Relaxed surfaces of CuReO4 (I-4)

Miller indices refer to the conventional cell with roughly a = 5.6 Å, c = 8.7 Å. A slab's termination, or an adsorbate's site, needn't be the most stable one. Unless it was free, the lattice is the bulk crystal's, which may come from another functional.

A (112) slab (5 Cu, 20 O and 5 Re atoms), relaxed in r2SCAN+U with the first 10 atoms held:
30
Lattice="5.856 0 0 0 7.9247 0 0 0 28.8874" pbc="T T F"
O 2.765 2.474 12.875
O 5.7 7.274 13.095
O 5.032 4.613 13.821
O 1.884 5.45 13.833
Cu 3.175 3.962 14.135
Re 0.247 5.944 14.135
O 0.084 6.437 15.792
O 3.019 3.312 16.013
O 2.351 0.651 16.739
O 5.059 1.488 16.75
O 4.943 7.309 7.314
O 1.169 5.462 7.744
O 4.294 4.676 8.069
Re 5.432 5.982 8.257
Cu 2.432 4.372 8.656
O 5.468 6.455 9.934
O 2.475 3.176 10.137
O 1.949 0.524 10.99
O 4.609 1.488 10.965
Re 2.952 1.918 11.241
Cu 0.041 7.905 11.207
Re 3.421 1.98 17.052
Cu 0.491 7.907 17.087
O 3.251 2.493 18.71
O 0.382 7.287 18.96
Cu 3.573 4.147 19.63
O 5.388 4.745 19.923
O 2.272 5.475 20.103
Re 0.633 6.073 20.183
O 0.352 6.755 21.713

A (100) slab (5 Cu, 20 O and 5 Re atoms), relaxed in r2SCAN+U:
30
Lattice="5.6036 0 0 0 8.6238 0 0 0 28.3063" pbc="T T F"
O 4.861 7.46 7.207
O 1.317 5.605 7.705
Re 5.532 6.433 8.382
Cu 2.5 4.586 8.805
O 4.343 5.259 8.886
O 0.434 7.368 9.761
O 2.262 3.118 10.009
O 4.223 1.218 10.773
Re 2.864 2.141 11.319
Cu 0.073 8.564 11.28
O 1.614 1.064 11.856
O 3.354 3.161 12.635
O 5.036 7.504 12.853
O 1.299 5.501 13.582
Cu 2.802 4.324 14.153
Re 0 6.504 14.153
O 4.305 5.501 14.724
O 0.568 7.504 15.453
O 2.249 3.161 15.671
O 3.989 1.064 16.45
Re 2.739 2.141 16.987
Cu 5.53 8.564 17.026
O 1.38 1.218 17.533
O 3.341 3.118 18.298
O 5.17 7.368 18.545
O 1.261 5.259 19.42
Cu 3.103 4.586 19.501
Re 0.072 6.433 19.924
O 4.287 5.605 20.601
O 0.743 7.46 21.099

A (301) slab (6 Cu, 24 O and 6 Re atoms), relaxed in r2SCAN+U with the first 16 atoms held:
36
Lattice="5.6036 0 0 -2.8018 13.2357 0 0 0 26.1683" pbc="T T F"
O 2.21 11.787 10.911
O -1.512 9.683 11.169
Cu 0 8.428 11.503
O 3.394 2.812 11.606
Re 2.802 10.536 11.96
O 1.512 9.432 12.326
O -0.592 6.979 12.737
O 1.29 4.875 12.995
Cu 2.802 3.621 13.329
O -2.21 11.241 13.432
Re 0 5.728 13.785
O 4.314 4.625 14.152
O 2.21 2.172 14.562
O 4.091 0.068 14.82
Cu 2.802 12.05 15.154
O 0.592 6.433 15.257
O -0.532 8.069 7.226
O 1.497 6.141 7.529
Cu 2.754 4.932 8.263
Re 0.122 6.919 8.293
O -1.082 5.716 8.675
O 2.85 3.115 8.845
O 4.983 1.45 9.712
O 0.63 7.699 9.761
O 2.303 0.64 10.141
Re 3.381 2.009 10.079
Cu -2.224 13.168 10.361
Re 2.8 0.919 15.626
O -1.292 13.045 15.988
O 2.365 10.502 16.319
Cu 0.317 7.634 16.748
O -1.523 8.265 16.671
O 3.382 1.609 17.066
Re 2.919 9.309 17.458
O 1.556 8.349 18.004
O -1.964 10.07 18.791

A (123) slab (6 Cu, 24 O and 6 Re atoms), relaxed in r2SCAN+U with the first 15 atoms held:
36
Lattice="5.856 0 0 -2.6811 12.2399 0 0 0 26.7838" pbc="T T F"
O 0.904 10.833 11.038
O 3.825 6.119 11.968
Cu 0.494 1.391 12.057
O 4.492 0.834 12.517
Re 0.741 11.707 12.529
O 1.785 0.018 12.706
O 0.904 3.137 12.927
Cu 3.669 5.935 13.946
O 1.144 10.663 13.857
Re 0.741 4.01 14.418
O 1.811 5.377 14.406
O -0.896 4.561 14.595
O 4.079 7.68 14.816
O 1.144 2.966 15.746
Cu 0.988 10.478 15.835
O 0.334 1.876 7.296
Re -0.044 2.527 8.82
O 4.08 2.728 8.957
Cu 2.588 3.867 8.986
O 0.713 4.11 9.002
O 3.392 5.716 9.209
O 0.51 1.445 10.063
O -1.011 7.994 10.086
Re 3.534 6.911 10.459
Cu 0.514 9.042 10.537
O 2.056 7.813 10.568
O -0.894 9.972 16.243
Re 3.908 8.587 16.301
O 3.889 0.107 16.498
O 2.26 9.123 16.475
Cu 0.633 2.24 17.563
O -1.534 7.595 17.618
O 4.631 2.544 17.771
Re 3.773 1.023 17.974
O 2.101 1.37 18.346
O 4.455 0.128 19.246

A (213) slab (6 Cu, 24 O and 6 Re atoms), relaxed in r2SCAN+U with the first 17 atoms held:
36
Lattice="5.856 0 0 2.6811 12.2399 0 0 0 26.3846" pbc="T T F"
O 2.525 3.464 11.038
O 1.857 0.707 11.109
Cu 0 0 11.259
O 4.565 1.517 11.32
O 5.446 6.552 11.569
Re 2.928 1.924 11.731
O 2.525 11.16 12.927
O 1.857 8.403 12.998
Cu 5.856 7.696 13.148
O 4.565 9.214 13.209
O 2.765 2.008 13.458
Re 2.928 9.62 13.62
O 5.7 6.617 14.816
O 5.032 3.859 14.887
Cu 3.175 3.153 15.037
O 1.884 4.67 15.098
O 2.765 9.704 15.347
O 3.683 10.777 7.252
O 4.738 0.393 7.385
O 6.827 9.879 7.457
Re 7.959 11.118 7.938
Cu 4.957 9.575 7.994
O 7.044 6.2 9.239
O 4.305 5.409 9.256
O 4.974 8.162 9.284
O 8.055 11.144 9.673
Re 5.446 6.581 9.839
Cu 2.47 4.936 9.863
Re 6.102 5.077 15.524
O 5.311 11.23 16.256
O 3.03 1.819 16.521
Cu 3.433 11.284 16.478
O 7.818 12.237 17.119
Re 3.412 0.265 17.192
O 5.939 5.162 17.213
O 2.899 0.203 18.809
